Relaxed crystal structures

LiSrCuO2 (I4/mmm), relaxed in r2SCAN:
{"group": "I4/mmm", "cell": {"a": 4.483, "c": 14.156}, "sites": [["Li", "4e", 0, 0, 0.1046], ["Sr", "4e", 0, 0, 0.3177], ["Cu", "4c", 0, 0.5, 0], ["O", "8g", 0, 0.5, 0.1284]]}

LiSrCuO2 (P4122), relaxed in r2SCAN:
{"group": "P4_122", "cell": {"a": 5.374, "c": 9.83}, "sites": [["Li", "4a", 0, 0.2503, 0], ["Cu", "4b", 0.5, 0.2383, 0], ["Sr", "4c", 0.2575, 0.2575, 0.375], ["O", "8d", 0.2514, 0.2295, 0.1247]]}

LiSrCuO2 (C2/c), no spin, relaxed in r2SCAN:
{"group": "C2/c", "cell": {"a": 7.289, "b": 8.189, "c": 5.553, "beta": 125.54}, "sites": [["Li", "4e", 0, 0.5053, 0.25], ["Sr", "4e", 0, 0.1296, 0.25], ["Cu", "4c", 0.25, 0.25, 0], ["O", "8f", 0.2113, 0.3929, 0.2133]]}

LiSrCuO2 (C2/c), relaxed in r2SCAN:
{"group": "C2/c", "cell": {"a": 7.291, "b": 8.189, "c": 5.551, "beta": 125.55}, "sites": [["Li", "4e", 0, 0.5054, 0.25], ["Sr", "4e", 0, 0.1298, 0.25], ["Cu", "4c", 0.25, 0.25, 0], ["O", "8f", 0.2111, 0.3929, 0.2132]]}

LiSrCuO2 (P4122), relaxed in r2SCAN:
{"group": "P4_122", "cell": {"a": 5.482, "c": 8.977}, "sites": [["Li", "4c", 0.8783, 0.8783, 0.375], ["Cu", "4b", 0.5, 0.239, 0], ["Sr", "4c", 0.2628, 0.2628, 0.375], ["O", "8d", 0.2204, 0.2062, 0.104]]}

LiSrCuO2 (Cm), relaxed in r2SCAN:
{"group": "Cm", "cell": {"a": 12.068, "b": 3.727, "c": 46.212, "beta": 84.31}, "sites": [["Li", "2a", 0.1809, 0, 0.0168], ["Li", "2a", 0.8289, 0, 0.0167], ["Li", "2a", 0.1467, 0, 0.108], ["Li", "2a", 0.795, 0, 0.1078], ["Li", "2a", 0.6324, 0, 0.1463], ["Li", "2a", 0.281, 0, 0.1459], ["Li", "2a", 0.6004, 0, 0.24], ["Li", "2a", 0.3434, 0, 0.9784], ["Li", "2a", 0.6952, 0, 0.9785], ["Li", "2a", 0.3774, 0, 0.8871], ["Li", "2a", 0.7293, 0, 0.8874], ["Li", "2a", 0.8921, 0, 0.8489], ["Li", "2a", 0.2427, 0, 0.8494], ["Li", "2a", 0.9238, 0, 0.7564], ["Li", "2a", 0.5965, 0, 0.7748], ["Cu", "2a", 0.5033, 0, 0.0212], ["Cu", "2a", 0.6451, 0, 0.0623], ["Cu", "2a", 0.3305, 0, 0.0621], ["Cu", "2a", 0.4724, 0, 0.1033], ["Cu", "2a", 0.9552, 0, 0.1509], ["Cu", "2a", 0.0995, 0, 0.1924], ["Cu", "2a", 0.7796, 0, 0.1909], ["Cu", "2a", 0.9239, 0, 0.2292], ["Cu", "2a", 0.0209, 0, 0.9739], ["Cu", "2a", 0.8791, 0, 0.9327], ["Cu", "2a", 0.1938, 0, 0.933], ["Cu", "2a", 0.0518, 0, 0.8919], ["Cu", "2a", 0.5692, 0, 0.8433], ["Cu", "2a", 0.4205, 0, 0.8024], ["Cu", "2a", 0.7482, 0, 0.8043], ["Sr", "2a", 0.2402, 0, 0.264], ["Sr", "2a", 0.9773, 0, 0.2973], ["Sr", "2a", 0.6896, 0, 0.3314], ["Sr", "2a", 0.404, 0, 0.3644], ["Sr", "2a", 0.118, 0, 0.3984], ["Sr", "2a", 0.8329, 0, 0.4319], ["Sr", "2a", 0.5476, 0, 0.4656], ["Sr", "2a", 0.2623, 0, 0.4993], ["Sr", "2a", 0.977, 0, 0.5329], ["Sr", "2a", 0.6915, 0, 0.5666], ["Sr", "2a", 0.4066, 0, 0.6], ["Sr", "2a", 0.1203, 0, 0.6342], ["Sr", "2a", 0.8354, 0, 0.6668], ["Sr", "2a", 0.5474, 0, 0.7016], ["Sr", "2a", 0.2866, 0, 0.7339], ["O", "2a", 0.6559, 0, 0.0224], ["O", "2a", 0.3497, 0, 0.0221], ["O", "2a", 0.6259, 0, 0.1023], ["O", "2a", 0.3198, 0, 0.102], ["O", "2a", 0.108, 0, 0.1523], ["O", "2a", 0.8016, 0, 0.151], ["O", "2a", 0.071, 0, 0.2326], ["O", "2a", 0.7741, 0, 0.2303], ["O", "2a", 0.8683, 0, 0.9726], ["O", "2a", 0.1745, 0, 0.9729], ["O", "2a", 0.8985, 0, 0.8927], ["O", "2a", 0.2043, 0, 0.8931], ["O", "2a", 0.4158, 0, 0.8426], ["O", "2a", 0.7228, 0, 0.8441], ["O", "2a", 0.4615, 0, 0.7628], ["O", "2a", 0.7426, 0, 0.7653], ["O", "2a", 0.6122, 0, 0.2843], ["O", "2a", 0.331, 0, 0.3126], ["O", "2a", 0.0444, 0, 0.3478], ["O", "2a", 0.7614, 0, 0.3816], ["O", "2a", 0.4758, 0, 0.4149], ["O", "2a", 0.1901, 0, 0.4487], ["O", "2a", 0.9051, 0, 0.4823], ["O", "2a", 0.6196, 0, 0.5159], ["O", "2a", 0.3346, 0, 0.5496], ["O", "2a", 0.0489, 0, 0.5834], ["O", "2a", 0.7634, 0, 0.6166], ["O", "2a", 0.4806, 0, 0.6504], ["O", "2a", 0.1935, 0, 0.6859], ["O", "2a", 0.9147, 0, 0.7129]]}

LiSrCuO2 (Cm), no spin, relaxed in r2SCAN:
{"group": "Cm", "cell": {"a": 12.756, "b": 3.766, "c": 9.468, "beta": 77.1}, "sites": [["Sr", "2a", 0, 0, 0.5], ["Sr", "2a", 0.2718, 0, 0.3319], ["Sr", "2a", 0.7332, 0, 0.6581], ["O", "2a", 0.6411, 0, 0.4532], ["O", "2a", 0.3623, 0, 0.5344], ["O", "2a", 0.1024, 0, 0.2079], ["O", "2a", 0.9076, 0, 0.7752], ["O", "2a", 0.8246, 0, 0.1676], ["O", "2a", 0.1776, 0, 0.814], ["Cu", "2a", 0.1576, 0, 0.0088], ["Cu", "2a", 0.848, 0, -0.0281], ["Cu", "2a", 0.9679, 0, 0.1677], ["Li", "2a", 0.0319, 0, 0.8443], ["Li", "2a", 0.6291, 0, 0.2429], ["Li", "2a", 0.367, 0, 0.7503]]}

LiSrCuO2 (P-1), relaxed in r2SCAN:
{"group": "P-1", "cell": {"a": 4.012, "b": 5.532, "c": 6.163, "alpha": 95.43, "beta": 92.39, "gamma": 90.45}, "sites": [["Li", "2i", 0.4591, 0.0506, 0.2898], ["Sr", "2i", 0.2363, 0.4825, 0.7515], ["Cu", "1a", 0, 0, 0], ["Cu", "1b", 0, 0, 0.5], ["O", "2i", 0.2611, 0.2642, 0.0898], ["O", "2i", 0.3017, 0.7624, 0.448]]}

LiSrCuO2 (P-1), relaxed in r2SCAN:
{"group": "P-1", "cell": {"a": 3.458, "b": 7.866, "c": 15.803, "alpha": 77.27, "beta": 86.55, "gamma": 78.12}, "sites": [["Li", "2i", -0.0016, 0.1317, 0.2637], ["Li", "2i", 0.225, 0.5176, 0.5605], ["Li", "2i", 0.3696, 0.1201, 0.7531], ["Sr", "2i", 0.1247, 0.8105, 0.4043], ["Sr", "2i", 0.3186, 0.5131, 0.2586], ["Sr", "2i", 0.4957, 0.8025, 0.899], ["Cu", "2i", 0.0886, 0.8443, 0.1008], ["Cu", "2i", 0.0934, 0.4435, 0.9098], ["Cu", "2i", 0.4295, 0.1903, 0.4096], ["O", "2i", 0.0105, 0.2495, 0.9892], ["O", "2i", 0.0992, 0.638, 0.8204], ["O", "2i", 0.1119, 0.9583, 0.1883], ["O", "2i", 0.2737, 0.3479, 0.6699], ["O", "2i", 0.3294, 0.3481, 0.4792], ["O", "2i", 0.4774, 0.948, 0.6691]]}
